Relaxed structures: P63/mmc Tb(10-10) on P-4m2 Ga2AsP(001) [zincblende (100)]

3 cells of Tb(10-10) on 4 of Ga2AsP(001), with [0001] along [110]; the film is strained by +1.4% and −1.8% in the plane and +0.1% along its normal. The learned potential PET-MAD placed the film on the substrate, for up to three pairs of terminations. DFT then relaxed up to 6 Å on each side of the interface, with the rest of the substrate held and the rest of the film rigid, and the same atoms of each slab alone.

The interface (As16Ga32P16Tb24), relaxed in r2SCAN+rVV10:
88
Lattice="3.9122 3.9122 0 -7.8245 7.8245 0 0 0 46.08" pbc="T T F"
Ga -1.956 3.915 6.921
Ga -5.868 7.827 6.921
As 0.32 3.918 7.034
As 3.59 3.916 7.04
As -3.592 7.83 7.034
As -0.322 7.828 7.04
Ga -0.001 1.961 8.563
Ga -3.913 5.873 8.563
Ga 0.001 5.872 8.566
Ga -3.911 9.784 8.566
P -1.954 1.963 9.939
P -5.866 5.875 9.939
P -1.957 5.862 9.94
P -5.869 9.774 9.94
Ga -1.956 3.912 11.27
Ga 1.956 3.912 11.27
Ga -5.868 7.824 11.27
Ga -1.956 7.824 11.27
As 0 0 12.71
As -3.912 3.912 12.71
As 0 3.912 12.71
As -3.912 7.824 12.71
Ga 0 1.956 14.148
Ga -3.912 5.868 14.148
Ga 0 5.868 14.148
Ga -3.912 9.781 14.148
P -1.956 1.956 15.49
P 1.956 1.956 15.49
P -5.868 5.868 15.49
P -1.956 5.868 15.49
Ga -1.956 3.912 16.832
Ga 1.956 3.912 16.832
Ga -5.868 7.824 16.832
Ga -1.956 7.824 16.832
As 0 0 18.271
As -3.912 3.912 18.271
As 0 3.912 18.271
As -3.912 7.824 18.271
Ga 0 1.956 19.71
Ga -3.912 5.868 19.71
Ga 0 5.868 19.71
Ga -3.912 9.781 19.71
P -1.956 1.956 21.051
P 1.956 1.956 21.051
P -5.868 5.868 21.051
P -1.956 5.868 21.051
Ga -5.826 7.824 22.338
Ga -1.963 3.919 22.415
Ga 1.963 3.925 22.398
Ga -1.988 7.808 22.405
As -7.754 7.824 23.739
As 0.001 3.964 23.869
As -3.956 7.841 23.862
As -0.044 7.797 23.851
Ga 0.11 1.932 25.19
Ga -4.154 5.854 25.252
Ga -3.955 9.838 25.259
Ga -0.148 5.911 25.387
P -2.205 5.689 26.503
P 2.009 2.456 26.679
P -2.115 9.91 26.72
Ga 2.843 4.63 26.988
Tb -0.708 3.468 27.631
P 0.849 5.899 27.58
Ga -2.401 7.74 27.669
Tb -6.175 8.252 28.532
Tb -3.896 5.507 28.685
Tb 2.12 3.928 29.658
Tb -0.66 6.32 29.873
Tb -3.102 9.044 30.003
Tb 0.151 1.923 31.695
Tb -2.5 4.364 31.883
Tb -5.012 7.055 31.856
Tb -4.443 10.386 32.832
Tb 0.807 5.095 32.915
Tb -1.82 7.707 32.92
Tb -1.153 3.151 34.998
Tb -3.761 5.759 34.998
Tb -6.369 8.367 34.998
Tb 2.105 3.804 36.057
Tb -0.503 6.412 36.057
Tb -3.111 9.02 36.057
Tb 0.149 1.851 38.038
Tb -2.459 4.459 38.038
Tb -5.068 7.067 38.038
Tb 0.806 5.11 39.112
Tb -1.802 7.718 39.112
Tb -4.411 10.326 39.112

The strained slab of P63/mmc Tb(10-10) alone (Tb24), relaxed in r2SCAN+rVV10:
24
Lattice="3.9122 3.9122 0 -7.8245 7.8245 0 0 0 24" pbc="T T F"
Tb -1.215 3.195 6.861
Tb -3.825 5.802 6.86
Tb -6.433 8.41 6.859
Tb 2.043 3.847 7.947
Tb -0.564 6.457 7.947
Tb -3.174 9.062 7.947
Tb 0.088 1.89 9.839
Tb -2.519 4.499 9.839
Tb -5.129 7.106 9.839
Tb 0.74 5.152 10.928
Tb -1.868 7.76 10.929
Tb -4.477 10.368 10.929
Tb -1.215 3.198 13.085
Tb -3.823 5.806 13.085
Tb -6.431 8.414 13.085
Tb 2.044 3.85 14.143
Tb -0.565 6.459 14.143
Tb -3.173 9.067 14.143
Tb 0.087 1.897 16.124
Tb -2.521 4.506 16.124
Tb -5.13 7.114 16.124
Tb 0.744 5.157 17.198
Tb -1.864 7.765 17.198
Tb -4.472 10.373 17.198

The interface (As16Ga32P16Tb24), relaxed in r2SCAN+rVV10:
88
Lattice="3.9122 3.9122 0 -7.8245 7.8245 0 0 0 46.08" pbc="T T F"
Ga -0.003 5.868 6.778
Ga -3.915 9.78 6.778
P -1.734 1.958 6.892
P 1.727 1.96 6.894
P -5.646 5.87 6.892
P -2.185 5.872 6.894
Ga -1.958 3.914 8.32
Ga 1.952 3.914 8.323
Ga -5.87 7.826 8.32
Ga -1.961 7.826 8.323
As -0.003 0.003 9.783
As -3.915 3.915 9.783
As -0.002 3.91 9.785
As -3.914 7.822 9.785
Ga 0 1.956 11.208
Ga -3.912 5.868 11.208
Ga 0 5.868 11.208
Ga -3.912 9.781 11.208
P -1.956 1.956 12.55
P 1.956 1.956 12.55
P -5.868 5.868 12.55
P -1.956 5.868 12.55
Ga -1.956 3.912 13.891
Ga 1.956 3.912 13.891
Ga -5.868 7.824 13.891
Ga -1.956 7.824 13.891
As 0 0 15.33
As -3.912 3.912 15.33
As 0 3.912 15.33
As -3.912 7.824 15.33
Ga 0 1.956 16.769
Ga -3.912 5.868 16.769
Ga 0 5.868 16.769
Ga -3.912 9.781 16.769
P -1.956 1.956 18.111
P 1.956 1.956 18.111
P -5.868 5.868 18.111
P -1.956 5.868 18.111
Ga -1.956 3.912 19.452
Ga 1.956 3.912 19.452
Ga -5.868 7.824 19.452
Ga -1.956 7.824 19.452
As 0 0 20.891
As -3.912 3.912 20.891
As 0 3.912 20.891
As -3.912 7.824 20.891
Ga -0.048 1.96 22.315
Ga -3.867 5.861 22.318
Ga -3.906 9.783 22.302
Ga -0.009 5.871 22.369
P 1.931 1.99 23.58
P -5.835 5.837 23.597
P -1.966 5.883 23.747
P 1.952 5.858 23.727
Ga -5.852 7.831 24.804
Ga 1.957 3.853 25.04
Ga -1.958 3.909 25.096
Ga -1.979 7.887 25.071
As -3.755 11.457 26.327
As -4.086 8.159 26.397
As 0.024 3.959 26.583
As -0.028 7.769 26.584
Ga -0.189 1.748 27.632
Ga -3.725 6.062 27.622
Tb 2.405 3.193 28.475
Tb -2.354 8.446 28.564
Tb 0.057 5.855 28.772
Tb -5.853 7.804 29.374
Tb -0.538 2.592 30.236
Tb -3.259 5.19 30.21
Tb -3.882 9.757 31.652
Tb 1.407 4.558 32.01
Tb -1.279 7.111 31.998
Tb 0.757 1.232 33.006
Tb -4.568 6.522 32.982
Tb -1.913 3.881 33.082
Tb 2.665 3.215 35.099
Tb 0.057 5.823 35.099
Tb -2.551 8.431 35.099
Tb -0.597 2.564 36.158
Tb -3.205 5.172 36.158
Tb -5.813 7.78 36.158
Tb 1.359 4.523 38.138
Tb -1.249 7.131 38.138
Tb -3.858 9.739 38.138
Tb 0.712 1.262 39.213
Tb -1.896 3.87 39.213
Tb -4.505 6.478 39.213
